Relaxed crystal structures

NaCeFe4As4 (Cmmm), relaxed in r2SCAN:
{"group": "Cmmm", "cell": {"a": 5.363, "b": 12.489, "c": 5.607}, "sites": [["Na", "2a", 0, 0, 0], ["Ce", "2c", 0.5, 0, 0.5], ["Fe", "8m", 0.25, 0.25, 0.2506], ["As", "4i", 0, 0.3645, 0], ["As", "4j", 0, 0.1327, 0.5]]}

NaCeFe4As4 (P4/mmm), relaxed in r2SCAN:
{"group": "P4/mmm", "cell": {"a": 3.905, "c": 12.433}, "sites": [["Ce", "1a", 0, 0, 0], ["Na", "1d", 0.5, 0.5, 0.5], ["Fe", "4i", 0, 0.5, 0.2442], ["As", "2h", 0.5, 0.5, 0.1277], ["As", "2g", 0, 0, 0.3576]]}

CaFe2As2 (I4/mmm), relaxed in r2SCAN:
{"group": "I4/mmm", "cell": {"a": 3.896, "c": 12.245}, "sites": [["Ca", "2a", 0, 0, 0], ["Fe", "4d", 0, 0.5, 0.25], ["As", "4e", 0, 0, 0.3672]]}

NaFe2As2 (I4/mmm), relaxed in r2SCAN:
{"group": "I4/mmm", "cell": {"a": 3.858, "c": 13.026}, "sites": [["Na", "2a", 0, 0, 0], ["Fe", "4d", 0, 0.5, 0.25], ["As", "4e", 0, 0, 0.3621]]}

LaFeIrSi2 (I-4m2), relaxed in r2SCAN:
{"group": "I-4m2", "cell": {"a": 4.107, "c": 10.226}, "sites": [["La", "2a", 0, 0, 0], ["Fe", "2c", 0, 0.5, 0.25], ["Ir", "2d", 0, 0.5, 0.75], ["Si", "4e", 0, 0, 0.3664]]}

Fe3Zn2 (P-1), relaxed in r2SCAN:
{"group": "P-1", "cell": {"a": 4.841, "b": 4.907, "c": 5.77, "alpha": 72.87, "beta": 72.57, "gamma": 84.54}, "sites": [["Fe", "2i", 0.0885, 0.2082, 0.0499], ["Fe", "2i", 0.3006, 0.5868, 0.1416], ["Fe", "2i", 0.3045, 0.5885, 0.6651], ["Zn", "2i", 0.0972, 0.2024, 0.5505], ["Zn", "2i", 0.4993, 0.0104, 0.7551]]}

Fe3Zn2 (I4/mmm), relaxed in r2SCAN:
{"group": "I4/mmm", "cell": {"a": 2.915, "c": 14.805}, "sites": [["Fe", "2a", 0, 0, 0], ["Fe", "4e", 0, 0, 0.4088], ["Zn", "4e", 0, 0, 0.1952]]}
